Relaxed surfaces of RhGeP (Pmn21)

Miller indices refer to the conventional cell with roughly a = 2.9 Å, b = 5.3 Å, c = 6.0 Å. A slab's termination, or an adsorbate's site, needn't be the most stable one. Unless it was free, the lattice is the bulk crystal's, which may come from another functional.

A (110) slab (10 Ge, 10 P and 10 Rh atoms), relaxed in r2SCAN:
30
Lattice="6.0754 0 0 0 6.141 0 0 0 25.336" pbc="T T F"
P 3.918 3.144 7.143
Ge 5.339 0.04 7.416
Rh 6.044 2.393 7.676
Rh 3.11 5.245 7.703
P 0.889 4.517 7.839
Ge 2.311 1.55 7.853
P 3.921 4.684 9.699
Ge 5.403 1.564 9.804
Rh 0.095 4.038 10.026
Rh 3.105 0.677 10.226
Ge 2.358 3.078 10.48
P 0.905 6.116 10.606
Ge 5.371 2.941 12.247
P 3.892 6.018 12.266
Rh 0.063 5.298 12.62
Rh 3.101 2.054 12.716
P 0.854 1.334 13.07
Ge 2.333 4.41 13.089
P 3.942 1.235 14.73
Ge 5.395 4.274 14.856
Rh 0.067 0.533 15.11
Rh 3.133 3.313 15.31
Ge 2.365 5.788 15.532
P 0.883 2.668 15.637
P 3.927 2.835 17.497
Ge 5.348 5.802 17.483
Rh 0.072 2.107 17.633
Rh 3.006 4.959 17.66
Ge 2.301 1.17 17.92
P 0.88 4.208 18.193

A (100) slab (20 Ge, 20 P and 20 Rh atoms), relaxed in r2SCAN:
60
Lattice="6.0754 0 0 0 10.8634 0 0 0 28.6652" pbc="T T F"
P 3.932 7.736 7.047
Rh 6.053 6.86 7.187
Ge 2.303 6.051 7.301
Ge 5.362 4.943 8.474
P 0.866 8.502 8.452
Rh 3.109 9.194 8.639
P 0.954 3.227 8.742
Rh 3.052 4.114 8.725
Ge 5.325 10.271 8.752
Ge 2.332 0.422 9.882
P 3.891 2.253 9.867
Rh 0.051 1.409 9.97
Ge 2.383 5.963 10.115
Rh 0.084 6.998 10.086
P 3.952 7.744 10.12
P 0.893 3.127 11.363
Ge 5.406 4.933 11.385
Rh 3.141 3.885 11.462
P 0.851 8.627 11.522
Rh 3.088 9.418 11.504
Ge 5.362 10.42 11.533
Ge 2.344 0.513 12.867
Rh 0.076 1.515 12.893
P 3.921 2.286 12.898
Ge 2.329 5.883 12.901
Rh 0.054 6.888 12.906
P 3.881 7.701 12.91
P 0.861 3.156 14.346
Rh 3.102 3.957 14.325
Ge 5.373 4.956 14.316
P 0.861 8.588 14.319
Rh 3.102 9.389 14.34
Ge 5.373 10.388 14.349
Ge 2.329 0.451 15.764
Rh 0.054 1.456 15.759
P 3.881 2.269 15.755
Ge 2.344 5.944 15.798
Rh 0.076 6.946 15.772
P 3.921 7.718 15.768
P 0.851 3.196 17.143
Ge 5.362 4.989 17.133
Rh 3.088 3.986 17.161
Rh 3.141 9.317 17.203
P 0.893 8.559 17.302
Ge 5.406 10.365 17.28
P 3.952 2.312 18.545
Ge 2.383 0.531 18.551
Rh 0.084 1.567 18.579
Rh 0.051 6.84 18.695
Ge 2.332 5.853 18.783
P 3.891 7.685 18.798
Ge 5.325 4.839 19.913
P 0.954 8.659 19.923
Rh 3.052 9.546 19.94
Rh 3.109 3.763 20.026
P 0.866 3.071 20.213
Ge 5.362 10.375 20.191
Ge 2.303 0.619 21.364
Rh 6.053 1.428 21.478
P 3.932 2.305 21.618
